Relaxed structures: In0.1875Ga0.8125As0.6875Sb0.3125/Al0.4375Ga0.5625As0.4375Sb0.5625 on InP(001)

Each layer is strained to the substrate's lattice, and an alloy is one quasirandom cell.

A superlattice of the two layers (Al9As28Ga35In4Sb20), relaxed in r2SCAN:
96
Lattice="8.3226 0 0 0 8.3226 0 0 0 35.4776" pbc="T T T"
Ga 4.07 0.012 0.85
In 0.085 0.08 0.764
Ga 0.004 4.077 0.782
Ga 4.158 4.148 0.82
As 2.091 4.134 2.215
As 6.232 4.12 2.213
As 2.15 0.014 2.347
Sb 6.172 0.026 2.36
Ga 2.096 6.208 3.633
Ga 2.126 2.104 3.688
Ga 6.233 6.105 3.686
Ga 6.201 2.206 3.79
As 0.031 2.177 5.04
As 0.009 6.144 4.989
As 4.158 6.216 5.062
As 4.131 2.098 5.188
Ga 0.072 4.182 6.448
Ga 4.077 4.212 6.485
Ga 4.17 8.261 6.547
In 8.299 8.303 6.507
As 2.067 4.279 7.861
Sb 6.238 4.173 7.974
As 2.154 8.194 7.976
As 6.162 8.29 8.071
In 2.117 2.124 9.321
Ga 2.032 6.181 9.424
Ga 6.187 2.006 9.467
Ga 6.298 6.291 9.545
As 0.041 6.14 10.909
Sb 8.273 2.168 10.999
Sb 4.124 6.218 11.04
Sb 4.187 2.106 11.135
In 0.121 8.201 12.497
Ga 8.319 4.268 12.572
Ga 4.043 8.297 12.605
Ga 4.178 4.196 12.708
As 2.063 4.195 14.04
As 6.274 4.218 14.065
As 2.149 8.301 14.127
Sb 6.181 8.287 14.066
Ga 2.079 2.095 15.434
Ga 6.262 2.165 15.467
Ga 2.113 6.237 15.497
Ga 6.229 6.177 15.572
As 0.011 2.071 16.837
As 4.166 2.098 16.827
As 4.156 6.226 16.937
As 0.023 6.261 16.873
Ga 4.156 4.119 18.239
Al 0.012 4.157 18.158
Ga 0.001 0.011 18.277
Ga 4.171 0.041 18.283
As 2.076 0.039 19.678
As 6.257 0.026 19.697
Sb 2.063 4.137 19.758
Sb 6.264 4.146 19.772
Al 2.081 6.376 21.129
Ga 2.018 1.972 21.226
Ga 6.24 6.376 21.181
Ga 6.32 1.956 21.254
As 0.026 2.003 22.69
Sb 0.016 6.289 22.74
Sb 4.151 2.02 22.766
Sb 4.142 6.306 22.757
Al 0.009 4.015 24.121
Al 0.101 0.118 24.27
Ga 4.165 4.164 24.269
Ga 4.059 0.002 24.414
As 2.03 0.047 25.816
Sb 6.275 0.028 25.797
Sb 2.043 4.134 25.805
Sb 6.288 4.12 25.807
Al 1.965 6.369 27.252
Al 2.073 1.972 27.361
Ga 6.238 2.044 27.426
Al 6.373 6.263 27.353
As 0.01 2.034 28.772
As 4.145 2.005 28.769
As 0.033 6.313 28.79
Sb 4.146 6.298 28.775
Al 0.012 4.165 30.042
Ga 4.146 4.039 30.124
Ga 8.319 0.03 30.274
Ga 4.166 0.105 30.364
As 2.048 0.066 31.721
As 6.273 0.051 31.733
Sb 2.065 4.138 31.652
Sb 6.251 4.141 31.652
Al 2.093 6.339 33.089
Ga 6.211 6.33 33.125
Ga 1.983 2.045 33.217
Ga 6.34 2.028 33.236
Sb 4.146 2.056 34.722
As 0.013 2.156 34.684
Sb 0.001 6.165 34.65
Sb 4.14 6.27 34.738
